Hexagonal Hf3P2Se3 from first principles

This crystal was modelled from Hf3P2S3 (P-62m; itself a randomly generated crystal) by replacing S by Se.

How was it computed?
The geometry is from PBE (GPAW, 400 eV cutoff) under symmetry constraints. Values from the machine-learned potential PET-OMat-S follow a separate relaxation.

Computing times, on virtual CPUs of a shared server
Method | k-points | One run
PBE (GPAW) | 6×6×10 | 2.3 min on 2 CPUs
PET-OMat-S | n/a | under 1 s on 1 CPU
One run is the wall time to compute the 8-atom cell from scratch, at fixed geometry with those k-points, plus any analysis of its bands, orbitals and charges, which differs between methods.

A machine-learned potential finds that this structure, once disturbed, distorts and gains at least 167 meV per atom. The density of states is a broadened average over interpolated bands, and can be 20% or more from the value at the Fermi level itself. The formation energy's elemental references include orthorhombic P.

What does the calculation predict?
Formation energy (eV/atom): PBE gives −0.895, PET-OMat-S gives −0.883
Volume per atom (Å³): PBE gives 20.93, PET-OMat-S gives 20.97
Density of states within 0.4 eV of E_F (states/eV per atom): PBE gives 0.25

It has no band gap in PBE, and the states at the Fermi level are mainly Hf d and Se p.

What is known of its stability?
At 0 K, PET-OMat-S finds a vibration that is very soft or unstable.

Where are the atoms?
The crystal is hexagonal (P-62m). Its primitive cell in POSCAR format:
Hf3P2Se3
1.0
7.3924 0 0
-3.6962 6.402 0
0 0 3.5373
P Se Hf
2 3 3
Direct
0.3333 0.6667 0
0.6667 0.3333 0
0.754 0.754 0.5
0 0.246 0.5
0.246 0 0.5
0 0.594 0.5
0.406 0.406 0.5
0.594 0 0.5